Relaxed crystal structures

SrPd3O4 (Pm-3n), relaxed in r2SCANh:
{"group": "Pm-3n", "cell": {"a": 5.822}, "sites": [["Sr", "2a", 0, 0, 0], ["Pd", "6c", 0.25, 0, 0.5], ["O", "8e", 0.25, 0.25, 0.25]]}

La3BiO3 (P42/mnm), relaxed in r2SCAN+rVV10:
{"group": "P4_2/mnm", "cell": {"a": 12.336, "c": 4.119}, "sites": [["La", "8i", 0.3413, 0.1232, 0], ["La", "4g", 0.1193, 0.8807, 0], ["Bi", "4g", 0.3824, 0.6176, 0], ["O", "4f", 0.3139, 0.3139, 0], ["O", "8i", 0.3354, 0.9296, 0]]}

SrPtO3 (Pnma), relaxed in r2SCAN+rVV10:
{"group": "Pnma", "cell": {"a": 5.609, "b": 7.906, "c": 5.593}, "sites": [["Sr", "4c", 0.0493, 0.25, 0.9899], ["Pt", "4b", 0, 0, 0.5], ["O", "4c", 0.4902, 0.25, 0.0859], ["O", "8d", 0.297, 0.0426, 0.7019]]}

Sr4Bi2O (P21/c), relaxed in r2SCAN+rVV10:
{"group": "P2_1/n", "cell": {"a": 7.469, "b": 9.611, "c": 12.952, "beta": 89.87}, "sites": [["Bi", "4e", 0.2584, 0.3779, 0.6041], ["Bi", "4e", 0.2462, 1.0096, 0.3254], ["O", "4e", 0.2499, 0.7803, 0.5774], ["Sr", "4e", 0.2485, 0.0212, 0.5837], ["Sr", "4e", 0.0223, 0.7026, 0.6837], ["Sr", "4e", 0.5135, 0.6813, 0.6377], ["Sr", "4e", 0.2062, 0.6734, 0.4168]]}

Sr4Bi2O (I4/mmm), relaxed in r2SCAN+rVV10:
{"group": "I4/mmm", "cell": {"a": 5.309, "c": 17.142}, "sites": [["Sr", "4c", 0, 0.5, 0], ["Sr", "4d", 0, 0.5, 0.25], ["Bi", "4e", 0, 0, 0.3648], ["O", "2a", 0, 0, 0]]}
